Relaxed surfaces of CrNb4S4 (I4/m)

Miller indices refer to the conventional cell with roughly a = 9.5 Å, c = 3.3 Å. A slab's termination, or an adsorbate's site, needn't be the most stable one. Unless it was free, the lattice is the bulk crystal's, which may come from another functional.

A (110) slab (4 Cr, 16 Nb and 16 S atoms), relaxed in r2SCAN:
36
Lattice="3.2823 0 0 0 13.4903 0 0 0 26.1144" pbc="T T F"
S 1.641 5.544 7.493
S 0 12.289 7.493
Nb 1.641 0.638 7.89
Nb 0 7.384 7.89
S 0 2.515 7.976
S 1.641 9.26 7.976
Nb 0 4.652 9.242
Nb 1.641 11.397 9.242
Cr 1.641 6.623 9.804
Cr 0 13.368 9.804
Nb 1.641 2.117 10.064
Nb 0 8.862 10.064
S 1.641 4.457 11.129
S 0 11.203 11.129
S 0 1.418 11.872
Nb 0 6.252 11.915
S 1.641 8.163 11.872
Nb 1.641 12.997 11.915
Nb 0 0.493 14.2
S 0 5.327 14.242
Nb 1.641 7.238 14.2
S 1.641 12.072 14.242
S 1.641 2.288 14.985
S 0 9.033 14.985
Nb 1.641 4.628 16.051
Nb 0 11.374 16.051
Cr 1.641 0.123 16.31
Cr 0 6.868 16.31
Nb 0 2.093 16.872
Nb 1.641 8.839 16.872
S 0 4.23 18.139
S 1.641 10.975 18.139
Nb 1.641 6.107 18.224
Nb 0 12.852 18.224
S 1.641 1.201 18.621
S 0 7.946 18.621

A (100) slab (4 Cr, 16 Nb and 16 S atoms), relaxed in r2SCAN:
36
Lattice="3.2823 0 0 0 9.5391 0 0 0 34.3258" pbc="T T F"
S 0 0.962 7.04
Nb 1.641 8.878 8.223
Nb 1.641 1.729 8.861
S 0 7.278 9.287
Cr 0 0.056 10.161
S 0 2.64 10.571
Nb 1.641 7.752 11.173
Nb 1.641 1.251 11.921
S 1.641 5.467 12.071
S 0 8.981 12.664
Nb 0 3.687 12.849
Nb 0 6.686 13.586
S 1.641 2.257 14.163
Cr 1.641 4.797 14.773
S 1.641 7.373 15.389
Nb 0 2.915 15.953
Nb 0 5.935 16.69
S 0 0.635 16.881
S 1.641 4.156 17.447
Nb 1.641 8.395 17.638
Nb 1.641 1.876 18.375
S 0 6.957 18.938
Cr 0 9.534 19.555
S 0 2.534 20.165
Nb 1.641 7.644 20.741
Nb 1.641 1.104 21.479
S 1.641 5.349 21.663
S 0 8.864 22.257
Nb 0 3.541 22.406
Nb 0 6.579 23.154
S 1.641 2.151 23.757
Cr 1.641 4.736 24.166
S 1.641 7.052 25.04
Nb 0 3.062 25.466
Nb 0 5.452 26.104
S 1.641 3.829 27.288

A (210) slab (6 Cr, 24 Nb and 24 S atoms), relaxed in r2SCAN with the first 28 atoms held:
54
Lattice="3.2823 0 0 0 21.3301 0 0 0 29.869" pbc="T T F"
Cr 0 12.798 11.735
S 1.641 8.13 11.806
Nb 0 19.378 11.814
Nb 1.641 10.586 11.916
S 1.641 4.337 12.137
S 0 14.86 13.466
Nb 0 8.611 13.687
S 0 11.067 13.797
Nb 1.641 21.149 13.789
S 0 1.731 13.939
Cr 1.641 6.399 13.868
Nb 1.641 12.979 13.947
Nb 0 4.187 14.049
S 0 19.268 14.27
S 1.641 8.461 15.599
Nb 1.641 2.212 15.82
S 1.641 4.668 15.93
Nb 0 14.75 15.922
Cr 0 0 16.001
Nb 0 6.58 16.08
S 1.641 16.662 16.072
Nb 1.641 19.118 16.182
S 1.641 12.869 16.403
S 0 2.062 17.732
Nb 0 17.143 17.953
Nb 1.641 8.351 18.055
Cr 1.641 14.931 18.134
S 0 19.599 18.063
S 1.641 0.121 7.405
Nb 0 19.463 7.67
S 1.641 17.549 7.84
S 0 14.68 9.393
Nb 0 21.254 9.373
Nb 0 17.117 9.733
Cr 1.641 19.152 9.728
Nb 1.641 12.846 9.756
S 0 10.944 10.022
S 1.641 21.255 11.309
Nb 1.641 14.966 11.482
S 1.641 17.465 11.633
Nb 0 6.23 11.921
Nb 1.641 0.169 17.948
S 0 10.265 18.236
Nb 0 12.763 18.387
S 0 6.474 18.56
S 1.641 16.785 19.847
Cr 0 8.577 20.141
Nb 1.641 10.613 20.135
Nb 0 14.883 20.113
Nb 1.641 6.475 20.496
S 1.641 13.05 20.476
S 0 10.181 22.029
Nb 1.641 8.266 22.199
S 0 6.278 22.464

A (310) slab (8 Cr, 32 Nb and 32 S atoms), relaxed in r2SCAN with the first 46 atoms held:
72
Lattice="3.2823 0 0 0 30.1653 0 0 0 31.4183" pbc="T T F"
Nb 1.641 21.608 11.84
S 0 19.693 11.962
Nb 1.641 2.164 12.2
Nb 0 17.247 12.2
Cr 0 0 12.693
Cr 1.641 15.083 12.693
Nb 0 12.919 13.185
Nb 1.641 28.001 13.185
S 0 10.472 13.423
S 1.641 25.555 13.423
Nb 1.641 8.557 13.545
Nb 0 23.64 13.545
S 0 2.286 14.115
S 1.641 17.369 14.115
S 0 6.763 14.287
S 1.641 21.846 14.287
Nb 1.641 0.492 14.857
Nb 0 15.575 14.857
S 1.641 13.66 14.979
S 0 28.743 14.979
Nb 1.641 11.214 15.217
Nb 0 26.296 15.217
Cr 0 9.05 15.709
Cr 1.641 24.132 15.709
Nb 1.641 6.885 16.201
Nb 0 21.968 16.201
S 1.641 4.439 16.44
S 0 19.522 16.44
Nb 0 2.524 16.562
Nb 1.641 17.607 16.562
S 0 11.336 17.132
S 1.641 26.418 17.132
S 1.641 0.73 17.303
S 0 15.813 17.303
Nb 1.641 9.542 17.873
Nb 0 24.624 17.873
S 0 7.627 17.995
S 1.641 22.71 17.995
Nb 0 5.181 18.233
Nb 1.641 20.263 18.233
Cr 1.641 3.017 18.726
Cr 0 18.099 18.726
Nb 0 0.852 19.218
Nb 1.641 15.935 19.218
S 1.641 13.488 19.456
Nb 0 11.574 19.578
S 0 23.028 7.154
Nb 1.641 21.103 7.723
S 0 19.238 8.189
Nb 1.641 23.129 9.13
Cr 0 21.113 9.804
Nb 1.641 19.093 10.125
S 0 2.043 10.248
S 1.641 16.64 10.182
Nb 0 14.863 10.742
Nb 1.641 0.075 10.777
S 0 23.395 11.045
S 0 28.265 11.225
S 1.641 13.011 11.253
S 1.641 4.917 20.194
S 0 20.171 20.165
S 1.641 9.787 20.373
Nb 0 2.941 20.641
Nb 1.641 18.319 20.677
S 1.641 0.974 21.171
S 0 16.542 21.237
Nb 0 14.089 21.293
Cr 1.641 12.069 21.615
Nb 0 10.053 22.289
S 1.641 13.944 23.229
Nb 0 12.079 23.696
S 1.641 10.155 24.265
